Relaxed point defects in Bi4GeSe7 (P-3m1)

Each is one defect in a periodic cell, named by the atoms that it adds and removes. Nearby atoms may have rearranged, and its site needn't be the most stable one. Unless it was free, the lattice is the bulk crystal's, which may come from another functional.

One interstitial Fe atom (Bi28FeGe7Se49, charge +4, atomic moments summing to 3.8 μB), loosely relaxed in r2SCAN+rVV10:
85
Lattice="8.2271 7.1249 0 10.2839 -3.5624 0 2.0568 3.5624 -22.8264" pbc="T T T"
Ge 12.331 7.144 -22.744
Se 4.063 4.71 -21.286
Se 8.304 4.714 -21.303
Se 16.469 4.814 -21.274
Se 12.312 4.757 -21.215
Se 10.334 8.345 -21.209
Se 14.409 8.287 -21.224
Se 10.305 1.203 -21.126
Bi 6.199 5.938 -19.672
Bi 12.349 2.302 -19.287
Bi 4.055 2.373 -19.258
Bi 8.301 2.424 -19.272
Bi 10.356 5.87 -19.29
Bi 14.461 6.004 -19.276
Bi 18.469 5.967 -19.279
Se 14.588 3.468 -17.77
Se 8.088 7.002 -17.772
Se 12.316 -0.033 -17.675
Se 10.335 3.537 -17.684
Se 6.175 3.726 -17.737
Se 12.362 7.098 -17.703
Se 16.47 7.154 -17.681
Fe 6.179 5.936 -16.356
Se 6.175 1.148 -14.992
Se 10.277 1.195 -14.958
Se 12.301 4.763 -14.991
Se 10.307 8.335 -14.995
Se 14.52 1.285 -14.919
Se 16.463 4.597 -14.934
Se 8.068 4.818 -14.909
Bi 4.152 2.342 -13.417
Bi 8.186 2.294 -13.372
Bi 12.289 2.422 -13.375
Bi 14.345 5.889 -13.409
Bi 18.571 5.933 -13.387
Bi 10.277 5.983 -13.403
Bi 6.154 5.926 -13.031
Se 12.334 7.106 -11.555
Se 8.213 -0.014 -11.484
Se 12.323 -0.038 -11.492
Se 10.294 3.55 -11.484
Se 6.155 3.493 -11.409
Se 14.338 3.573 -11.389
Se 8.27 7.129 -11.397
Bi 10.281 1.16 -9.549
Bi 14.386 1.155 -9.46
Bi 8.23 4.723 -9.465
Bi 16.445 4.728 -9.458
Bi 6.188 1.149 -9.434
Bi 2.059 1.186 -9.449
Bi 12.314 4.716 -9.45
Se 10.288 -1.206 -7.929
Se 4.123 2.342 -7.885
Se 8.238 2.321 -7.924
Se 12.315 2.336 -7.925
Se 6.159 5.889 -7.914
Se 10.255 5.913 -7.899
Se 14.39 5.886 -7.892
Se 4.106 0.02 -5.081
Se 8.223 0.028 -5.082
Se 12.334 0.043 -5.079
Se 6.164 3.594 -5.07
Se 10.283 3.604 -5.083
Se 14.391 3.617 -5.066
Se 8.199 7.165 -5.073
Bi 2.043 1.212 -3.541
Bi 6.161 1.201 -3.532
Bi 10.265 1.206 -3.545
Bi 14.388 1.206 -3.509
Bi 8.216 4.763 -3.529
Bi 12.331 4.771 -3.524
Bi 16.444 4.763 -3.516
Se 6.153 -1.169 -1.498
Se 10.312 -1.151 -1.516
Se 4.109 2.409 -1.497
Se 8.218 2.382 -1.505
Se 12.367 2.399 -1.506
Se 16.456 2.391 -1.518
Se 10.268 5.981 -1.487
Ge 6.182 3.579 -0.059
Ge 14.316 3.568 -0.059
Ge 4.128 -0.039 -0.033
Ge 8.291 0.047 -0.006
Ge 12.326 -0.002 -0.05
Ge 8.274 7.075 -0.013

One interstitial Fe atom (Bi28FeGe7Se49, atomic moments summing to 2.2 μB), loosely relaxed in r2SCAN+rVV10:
85
Lattice="8.2271 7.1249 0 10.2839 -3.5624 0 2.0568 3.5624 -22.8264" pbc="T T T"
Ge 10.311 3.504 -22.798
Ge 12.237 7.054 -22.807
Fe 6.385 5.24 -22.004
Se 10.304 1.177 -21.295
Se 16.426 4.707 -21.279
Se 3.984 4.82 -21.256
Se 12.311 4.779 -21.27
Se 10.297 8.296 -21.272
Se 14.378 8.257 -21.312
Se 8.509 4.681 -21.151
Bi 8.237 2.321 -19.274
Bi 4.119 2.378 -19.337
Bi 12.284 2.392 -19.288
Bi 18.534 5.927 -19.316
Bi 14.39 5.918 -19.221
Bi 10.329 5.977 -19.235
Bi 6.201 5.929 -19.116
Se 12.35 -0.006 -17.757
Se 6.188 3.484 -17.715
Se 10.228 3.549 -17.697
Se 14.294 3.586 -17.689
Se 16.5 7.056 -17.7
Se 8.317 7.178 -17.677
Se 12.421 7.195 -17.687
Se 6.181 1.228 -14.913
Se 10.281 1.232 -14.926
Se 14.398 1.231 -14.931
Se 8.22 4.803 -14.92
Se 12.324 4.807 -14.928
Se 16.448 4.79 -14.924
Se 10.288 8.363 -14.922
Bi 12.335 2.41 -13.36
Bi 18.507 5.968 -13.355
Bi 4.109 2.406 -13.349
Bi 8.225 2.409 -13.347
Bi 6.16 5.97 -13.349
Bi 10.276 5.972 -13.344
Bi 14.388 5.962 -13.346
Se 8.218 0.024 -11.412
Se 12.337 0.025 -11.419
Se 6.168 3.588 -11.405
Se 10.289 3.592 -11.408
Se 14.387 3.585 -11.406
Se 8.219 7.155 -11.405
Se 12.336 7.152 -11.408
Bi 2.05 1.211 -9.465
Bi 6.165 1.205 -9.464
Bi 10.283 1.208 -9.47
Bi 14.393 1.205 -9.47
Bi 8.226 4.772 -9.471
Bi 12.338 4.769 -9.465
Bi 16.449 4.766 -9.471
Se 10.272 -1.18 -7.897
Se 4.105 2.385 -7.894
Se 8.227 2.381 -7.902
Se 12.334 2.379 -7.896
Se 6.162 5.936 -7.899
Se 10.277 5.947 -7.893
Se 14.394 5.944 -7.896
Se 4.134 0.046 -5.126
Se 12.292 0.045 -5.121
Se 8.212 0.057 -5.103
Se 6.171 3.592 -5.105
Se 10.256 3.593 -5.125
Se 14.397 3.625 -5.141
Se 8.209 7.152 -5.125
Bi 2.027 1.223 -3.562
Bi 16.468 4.736 -3.558
Bi 12.329 4.761 -3.608
Bi 6.157 1.204 -3.54
Bi 10.256 1.198 -3.527
Bi 14.375 1.236 -3.543
Bi 8.212 4.727 -3.529
Se 10.324 -1.197 -1.601
Se 8.201 2.404 -1.573
Se 12.353 2.409 -1.587
Se 16.408 2.426 -1.614
Se 4.073 2.476 -1.613
Se 10.297 5.958 -1.562
Se 6.162 -1.222 -1.547
Ge 4.135 -0.499 -0.14
Ge 14.414 3.459 -0.058
Ge 0.052 0.044 -0.024
Ge 12.283 0.067 -0.006
Ge 6.087 3.599 -0.036

One interstitial Fe atom (Bi28FeGe7Se49, charge -2), loosely relaxed in r2SCAN+rVV10:
85
Lattice="8.2271 7.1249 0 10.2839 -3.5624 0 2.0568 3.5624 -22.8264" pbc="T T T"
Ge 14.597 3.418 -22.81
Ge 8.157 7.044 -22.769
Ge 12.291 7.04 -22.795
Fe 5.969 5.313 -22.087
Se 10.279 1.198 -21.285
Se 8.233 4.777 -21.253
Se 16.503 4.771 -21.282
Se 14.384 8.276 -21.251
Se 3.942 4.617 -21.155
Se 12.304 4.776 -21.221
Se 10.295 8.312 -21.241
Bi 4.127 2.328 -19.313
Bi 8.215 2.335 -19.306
Bi 12.322 2.389 -19.283
Bi 6.227 5.888 -19.338
Bi 10.301 5.937 -19.251
Bi 14.392 5.915 -19.288
Bi 18.552 5.919 -19.25
Se 12.368 0.003 -17.721
Se 6.172 3.516 -17.747
Se 10.214 3.539 -17.701
Se 14.367 3.527 -17.749
Se 12.356 7.016 -17.683
Se 16.462 7.085 -17.692
Se 8.336 7.223 -17.639
Se 14.389 1.239 -14.95
Se 16.442 4.794 -14.953
Se 6.16 1.238 -14.946
Se 10.278 1.233 -14.941
Se 8.212 4.805 -14.947
Se 12.329 4.784 -14.941
Se 10.294 8.362 -14.944
Bi 4.106 2.41 -13.368
Bi 8.215 2.413 -13.373
Bi 12.332 2.406 -13.364
Bi 6.156 5.97 -13.371
Bi 10.276 5.967 -13.372
Bi 14.389 5.964 -13.375
Bi 18.502 5.964 -13.379
Se 8.219 0.026 -11.426
Se 12.329 0.021 -11.416
Se 6.174 3.595 -11.41
Se 10.275 3.591 -11.412
Se 14.387 3.595 -11.42
Se 8.219 7.151 -11.416
Se 12.333 7.151 -11.419
Bi 2.052 1.208 -9.467
Bi 6.165 1.213 -9.47
Bi 10.279 1.209 -9.47
Bi 14.396 1.207 -9.47
Bi 8.221 4.772 -9.467
Bi 12.334 4.772 -9.462
Bi 16.448 4.771 -9.47
Se 10.274 -1.183 -7.896
Se 4.108 2.389 -7.897
Se 8.222 2.383 -7.896
Se 12.333 2.375 -7.895
Se 6.158 5.949 -7.89
Se 10.282 5.946 -7.891
Se 14.394 5.947 -7.892
Se 12.327 0.027 -5.099
Se 4.127 0.1 -5.123
Se 8.251 0.082 -5.117
Se 6.155 3.64 -5.102
Se 10.298 3.612 -5.093
Se 14.365 3.621 -5.089
Se 8.271 7.144 -5.124
Bi 2.072 1.198 -3.55
Bi 6.195 1.215 -3.558
Bi 10.3 1.206 -3.493
Bi 14.398 1.254 -3.495
Bi 12.354 4.747 -3.487
Bi 8.241 4.767 -3.529
Bi 16.471 4.781 -3.483
Se 6.255 -1.155 -1.602
Se 10.28 -1.192 -1.568
Se 4.157 2.429 -1.597
Se 8.252 2.383 -1.573
Se 16.404 2.444 -1.615
Se 12.349 2.492 -1.615
Se 10.201 5.955 -1.551
Ge 4.076 -0.318 -0.08
Ge 8.316 -0.054 -0.034
Ge 14.468 3.554 -0.015
Ge 8.243 7.076 -0.001

One interstitial Fe atom (Bi28FeGe7Se49, charge -1, atomic moments summing to 1.4 μB), loosely relaxed in r2SCAN+rVV10:
85
Lattice="8.2271 7.1249 0 10.2839 -3.5624 0 2.0568 3.5624 -22.8264" pbc="T T T"
Ge 12.299 7.027 -22.816
Ge 8.214 7.079 -22.799
Fe 5.992 5.265 -22.02
Se 10.279 1.197 -21.274
Se 16.494 4.726 -21.274
Se 10.294 8.319 -21.259
Se 14.382 8.276 -21.282
Se 3.904 4.659 -21.155
Se 8.27 4.799 -21.245
Se 12.318 4.773 -21.225
Bi 4.13 2.339 -19.288
Bi 8.223 2.344 -19.307
Bi 12.299 2.403 -19.266
Bi 10.304 5.941 -19.29
Bi 14.385 5.908 -19.283
Bi 18.55 5.934 -19.296
Bi 6.208 5.923 -19.174
Se 12.354 -0.004 -17.725
Se 6.174 3.499 -17.707
Se 10.2 3.571 -17.704
Se 14.352 3.569 -17.701
Se 12.359 7.056 -17.699
Se 16.468 7.111 -17.727
Se 8.293 7.199 -17.673
Se 6.162 1.235 -14.936
Se 10.28 1.237 -14.939
Se 14.393 1.238 -14.939
Se 8.214 4.807 -14.936
Se 12.326 4.795 -14.933
Se 16.445 4.802 -14.941
Se 10.288 8.365 -14.934
Bi 4.105 2.409 -13.361
Bi 8.217 2.411 -13.367
Bi 12.333 2.41 -13.362
Bi 6.158 5.977 -13.363
Bi 10.272 5.972 -13.361
Bi 14.388 5.968 -13.364
Bi 18.501 5.971 -13.368
Se 8.219 0.029 -11.423
Se 12.332 0.027 -11.417
Se 6.169 3.597 -11.417
Se 10.276 3.592 -11.415
Se 14.388 3.594 -11.419
Se 8.218 7.158 -11.415
Se 12.334 7.155 -11.418
Bi 2.052 1.211 -9.47
Bi 6.165 1.211 -9.469
Bi 10.278 1.21 -9.47
Bi 14.392 1.209 -9.473
Bi 8.224 4.778 -9.469
Bi 12.337 4.773 -9.469
Bi 16.448 4.772 -9.471
Se 10.274 -1.182 -7.898
Se 4.107 2.39 -7.9
Se 8.221 2.388 -7.898
Se 12.332 2.381 -7.898
Se 6.161 5.948 -7.894
Se 10.281 5.948 -7.897
Se 14.39 5.948 -7.895
Se 12.326 0.028 -5.106
Se 4.135 0.08 -5.123
Se 8.251 0.066 -5.121
Se 6.161 3.621 -5.108
Se 10.299 3.607 -5.096
Se 14.371 3.622 -5.1
Se 8.264 7.156 -5.108
Bi 2.078 1.199 -3.558
Bi 6.205 1.198 -3.572
Bi 10.303 1.191 -3.504
Bi 14.395 1.248 -3.52
Bi 8.237 4.747 -3.545
Bi 12.354 4.74 -3.511
Bi 16.478 4.769 -3.5
Se 6.25 -1.166 -1.571
Se 10.289 -1.196 -1.578
Se 4.172 2.448 -1.601
Se 8.253 2.379 -1.574
Se 16.411 2.434 -1.611
Se 12.351 2.477 -1.61
Se 10.208 5.942 -1.544
Ge 4.073 -0.386 -0.111
Ge 8.306 -0.06 -0.043
Ge 12.528 -0.134 -0.001
Ge 14.463 3.516 -0.025
Ge 8.23 7.068 -0.023

One interstitial Fe atom (Bi28FeGe7Se49, charge +1, atomic moments summing to 3 μB), relaxed in r2SCAN+rVV10:
85
Lattice="8.2271 7.1249 0 10.2839 -3.5624 0 2.0568 3.5624 -22.8264" pbc="T T T"
Ge 2.13 3.554 -22.817
Ge 10.309 3.601 -22.801
Ge 16.417 7.136 -22.82
Ge 12.342 7.156 -22.768
Se 4.09 4.723 -21.259
Se 8.255 4.726 -21.258
Se 16.446 4.776 -21.263
Se 10.266 1.194 -21.194
Se 12.318 4.751 -21.235
Se 10.31 8.324 -21.231
Se 14.395 8.293 -21.233
Bi 6.19 5.953 -19.424
Bi 12.352 2.342 -19.299
Bi 4.095 2.388 -19.261
Bi 8.276 2.405 -19.274
Bi 10.328 5.909 -19.287
Bi 14.436 5.967 -19.279
Bi 18.49 5.961 -19.298
Se 12.322 -0.028 -17.696
Se 10.308 3.535 -17.694
Se 14.433 3.515 -17.706
Se 6.167 3.62 -17.681
Se 8.2 7.076 -17.713
Se 12.351 7.103 -17.705
Se 16.462 7.119 -17.695
Fe 6.166 5.915 -16.361
Se 6.167 1.139 -14.989
Se 10.268 1.159 -14.972
Se 14.416 1.194 -14.979
Se 16.457 4.644 -14.995
Se 12.312 4.732 -14.992
Se 8.183 4.75 -14.979
Se 10.298 8.296 -14.994
Bi 4.13 2.316 -13.405
Bi 8.195 2.297 -13.392
Bi 12.307 2.358 -13.397
Bi 10.27 5.92 -13.405
Bi 14.362 5.867 -13.418
Bi 18.532 5.881 -13.413
Bi 6.156 5.879 -13.258
Se 12.328 -0.057 -11.482
Se 8.217 -0.043 -11.479
Se 10.284 3.52 -11.473
Se 12.348 7.078 -11.508
Se 6.163 3.491 -11.434
Se 14.366 3.526 -11.44
Se 8.236 7.087 -11.441
Bi 2.049 1.137 -9.499
Bi 6.177 1.122 -9.492
Bi 10.279 1.131 -9.547
Bi 14.387 1.122 -9.502
Bi 8.226 4.692 -9.504
Bi 12.326 4.689 -9.493
Bi 16.447 4.688 -9.502
Se 10.282 -1.246 -7.954
Se 8.23 2.301 -7.951
Se 4.111 2.308 -7.93
Se 12.327 2.307 -7.95
Se 6.162 5.864 -7.943
Se 10.267 5.878 -7.929
Se 14.394 5.86 -7.932
Se 4.115 0.035 -5.064
Se 8.227 0.037 -5.059
Se 12.333 0.038 -5.06
Se 6.173 3.598 -5.062
Se 10.288 3.596 -5.066
Se 14.402 3.604 -5.062
Se 8.22 7.168 -5.063
Bi 2.05 1.22 -3.504
Bi 6.169 1.214 -3.499
Bi 10.285 1.213 -3.507
Bi 14.404 1.216 -3.49
Bi 8.227 4.773 -3.504
Bi 12.349 4.777 -3.515
Bi 16.46 4.777 -3.5
Se 6.16 -1.168 -1.523
Se 10.301 -1.166 -1.527
Se 4.12 2.406 -1.515
Se 8.219 2.401 -1.522
Se 12.352 2.389 -1.52
Se 16.456 2.382 -1.536
Se 10.285 5.962 -1.513
Ge 4.15 -0.008 -0.001
Ge 12.35 0.025 -0.016
Ge 6.196 3.604 -0.027

One interstitial Fe atom (Bi28FeGe7Se49, charge +3, atomic moments summing to 4.5 μB), relaxed in r2SCAN+rVV10:
85
Lattice="8.2271 7.1249 0 10.2839 -3.5624 0 2.0568 3.5624 -22.8264" pbc="T T T"
Ge 12.338 7.16 -22.758
Se 4.05 4.707 -21.28
Se 8.29 4.717 -21.294
Se 16.455 4.808 -21.273
Se 12.304 4.757 -21.202
Se 10.318 8.331 -21.204
Se 14.397 8.296 -21.217
Se 10.289 1.197 -21.137
Bi 6.188 5.935 -19.674
Bi 12.34 2.299 -19.304
Bi 4.044 2.373 -19.286
Bi 8.299 2.42 -19.288
Bi 10.355 5.867 -19.304
Bi 14.452 6.005 -19.292
Bi 18.461 5.979 -19.295
Se 14.563 3.466 -17.75
Se 12.309 -0.039 -17.697
Se 10.322 3.526 -17.695
Se 6.163 3.715 -17.721
Se 8.069 7.001 -17.749
Se 12.353 7.1 -17.72
Se 16.457 7.155 -17.695
Fe 6.174 5.93 -16.403
Se 6.175 1.116 -14.988
Se 10.272 1.162 -14.959
Se 12.298 4.734 -14.99
Se 10.3 8.307 -14.995
Se 16.458 4.574 -14.931
Se 4.243 4.822 -14.927
Se 8.073 4.792 -14.92
Bi 4.15 2.299 -13.415
Bi 8.19 2.265 -13.378
Bi 12.284 2.387 -13.382
Bi 14.334 5.864 -13.399
Bi 18.572 5.902 -13.386
Bi 10.28 5.955 -13.404
Bi 6.159 5.893 -13.057
Se 12.33 -0.065 -11.491
Se 8.208 -0.048 -11.484
Se 10.291 3.522 -11.491
Se 12.328 7.081 -11.538
Se 6.157 3.457 -11.416
Se 14.335 3.539 -11.395
Se 8.274 7.109 -11.4
Bi 10.278 1.131 -9.542
Bi 14.381 1.119 -9.457
Bi 2.059 1.156 -9.451
Bi 8.226 4.689 -9.466
Bi 12.31 4.689 -9.454
Bi 16.448 4.694 -9.455
Bi 6.179 1.114 -9.444
Se 10.285 -1.235 -7.921
Se 4.121 2.308 -7.881
Se 8.232 2.291 -7.92
Se 12.31 2.307 -7.916
Se 6.165 5.857 -7.908
Se 10.257 5.883 -7.897
Se 14.386 5.857 -7.892
Se 4.112 0.04 -5.092
Se 8.229 0.04 -5.094
Se 12.342 0.044 -5.088
Se 6.178 3.588 -5.085
Se 10.286 3.59 -5.095
Se 14.408 3.605 -5.096
Se 8.224 7.168 -5.097
Bi 2.053 1.219 -3.535
Bi 6.172 1.213 -3.528
Bi 10.279 1.21 -3.531
Bi 14.404 1.215 -3.516
Bi 8.231 4.772 -3.533
Bi 12.351 4.772 -3.542
Bi 16.461 4.773 -3.537
Se 6.162 -1.177 -1.514
Se 10.306 -1.163 -1.514
Se 4.12 2.417 -1.513
Se 8.226 2.401 -1.519
Se 12.36 2.394 -1.515
Se 16.457 2.389 -1.53
Se 10.288 5.957 -1.509
Ge 12.34 0.011 -0.052
Ge 6.193 3.597 -0.057
Ge 4.148 -0.031 -0.035
Ge 8.291 0.051 -0.008
Ge 14.34 3.589 -0.049
Ge 8.278 7.08 -0.029
